Relaxed surfaces of MoTiTa6P8 (Cmm2)

Miller indices refer to the conventional cell with roughly a = 6.6 Å, b = 6.6 Å, c = 11.2 Å. A slab's termination, or an adsorbate's site, needn't be the most stable one. Unless it was free, the lattice is the bulk crystal's, which may come from another functional.

A (001) slab (1 Mo, 8 P, 6 Ta and 1 Ti atoms), relaxed in RPBE with the first 10 atoms held:
16
Lattice="4.721 0 0 -0.012 4.721 0 0 0 24.4414" pbc="T T F"
Ti 2.355 2.36 6.331
Mo 0 0 6.438
P 2.36 0 7.065
P -0.006 2.36 7.065
Ta 1.184 1.187 9.023
Ta 3.525 3.533 9.023
P 3.541 1.177 9.983
P 1.168 3.544 9.983
Ta 2.36 0 11.901
Ta -0.006 2.36 11.901
P 0 0 12.883
P 2.355 2.36 12.879
Ta 3.537 1.181 14.805
Ta 1.172 3.54 14.805
P 1.177 1.18 15.785
P 3.532 3.541 15.785

A (001) slab with N added as an adsorbate (2 Mo, 1 N, 16 P, 12 Ta and 2 Ti atoms), relaxed in RPBE with the first 20 atoms held:
33
Lattice="4.709 4.721 0 -4.7329 4.721 0 0 0 24.4414" pbc="T T F"
P 1.178 1.181 6.173
P -1.19 3.54 6.173
P 3.531 3.54 6.173
P 1.166 5.902 6.173
Ta -1.181 1.178 7.151
Ta -3.552 3.543 7.151
Ta 1.169 3.543 7.151
Ta -1.193 5.899 7.151
P 0 0 9.09
P -2.366 2.36 9.071
P 2.355 2.36 9.071
P -0.012 4.721 9.09
Ta -0.006 2.36 10.041
Ta -2.372 4.721 10.041
Ta 2.349 4.721 10.041
Ta -0.018 7.081 10.041
P -1.18 1.177 11.959
P -3.553 3.544 11.959
P 1.168 3.544 11.959
P -1.192 5.898 11.959
Ta -1.202 3.554 12.928
Ta -3.536 5.896 12.939
Ta 1.152 5.914 12.928
Ta -1.196 8.242 12.939
P -0.036 2.339 14.78
P 2.37 4.751 14.78
P -2.33 4.769 14.977
P -0.066 7.039 14.977
Mo -0.002 0.002 15.454
Ti -2.384 2.378 15.545
Mo 0.159 4.55 15.839
Ti 2.196 2.518 15.875
N 1.062 3.65 17.114

A (001) slab with N added as an adsorbate (2 Mo, 1 N, 16 P, 12 Ta and 2 Ti atoms), relaxed in RPBE with the first 20 atoms held:
33
Lattice="4.709 4.721 0 -4.7329 4.721 0 0 0 24.4414" pbc="T T F"
P 1.178 1.181 6.173
P -1.19 3.54 6.173
P 3.531 3.54 6.173
P 1.166 5.902 6.173
Ta -1.181 1.178 7.151
Ta -3.552 3.543 7.151
Ta 1.169 3.543 7.151
Ta -1.193 5.899 7.151
P 0 0 9.09
P -2.366 2.36 9.071
P 2.355 2.36 9.071
P -0.012 4.721 9.09
Ta -0.006 2.36 10.041
Ta -2.372 4.721 10.041
Ta 2.349 4.721 10.041
Ta -0.018 7.081 10.041
P -1.18 1.177 11.959
P -3.553 3.544 11.959
P 1.168 3.544 11.959
P -1.192 5.898 11.959
Ta 1.147 1.222 12.884
Ta -1.159 3.499 12.883
Ta 3.523 3.55 12.993
Ta 1.174 5.892 12.994
P -2.374 4.72 14.544
P -0.007 2.362 14.893
P -0.02 7.082 14.922
P 2.349 4.721 15.032
Mo -4.585 4.715 15.562
Mo -0.165 4.729 15.562
Ti -2.377 2.606 15.694
Ti -2.371 6.833 15.695
N -2.377 4.72 16.37

A (001) slab with N added as an adsorbate (2 Mo, 1 N, 16 P, 12 Ta and 2 Ti atoms), relaxed in RPBE with the first 20 atoms held:
33
Lattice="4.709 4.721 0 -4.7329 4.721 0 0 0 24.4414" pbc="T T F"
P 1.178 1.181 6.173
P -1.19 3.54 6.173
P 3.531 3.54 6.173
P 1.166 5.902 6.173
Ta -1.181 1.178 7.151
Ta -3.552 3.543 7.151
Ta 1.169 3.543 7.151
Ta -1.193 5.899 7.151
P 0 0 9.09
P -2.366 2.36 9.071
P 2.355 2.36 9.071
P -0.012 4.721 9.09
Ta -0.006 2.36 10.041
Ta -2.372 4.721 10.041
Ta 2.349 4.721 10.041
Ta -0.018 7.081 10.041
P -1.18 1.177 11.959
P -3.553 3.544 11.959
P 1.168 3.544 11.959
P -1.192 5.898 11.959
Ta -1.209 3.521 12.918
Ta 1.185 5.921 12.917
Ta 1.187 1.19 12.952
Ta 3.522 3.531 12.952
P -0.002 2.355 14.896
P -2.375 4.725 14.894
P 2.354 4.716 14.896
P -0.022 7.085 14.894
Mo -4.732 4.72 15.48
Ti 2.341 7.081 15.535
Ti 2.354 2.36 15.608
Mo -0.012 4.721 15.811
N -0.017 4.723 17.506

A (001) slab (2 Mo, 16 P, 12 Ta and 2 Ti atoms), relaxed in RPBE with the first 20 atoms held:
32
Lattice="4.709 4.721 0 -4.7329 4.721 0 0 0 24.4414" pbc="T T F"
P 1.178 1.181 6.173
P -1.19 3.54 6.173
P 3.531 3.54 6.173
P 1.166 5.902 6.173
Ta -1.181 1.178 7.151
Ta -3.552 3.543 7.151
Ta 1.169 3.543 7.151
Ta -1.193 5.899 7.151
P 0 0 9.09
P -2.366 2.36 9.071
P 2.355 2.36 9.071
P -0.012 4.721 9.09
Ta -0.006 2.36 10.041
Ta -2.372 4.721 10.041
Ta 2.349 4.721 10.041
Ta -0.018 7.081 10.041
P -1.18 1.177 11.959
P -3.553 3.544 11.959
P 1.168 3.544 11.959
P -1.192 5.898 11.959
Ta 1.18 1.183 12.931
Ta -1.192 3.538 12.931
Ta 3.529 3.538 12.931
Ta 1.168 5.904 12.931
P -0.009 2.359 14.889
P -2.372 4.724 14.888
P 2.35 4.724 14.889
P -0.021 7.081 14.888
Mo 0 0 15.509
Mo -0.01 4.719 15.508
Ti -2.37 2.364 15.623
Ti 2.35 2.365 15.623
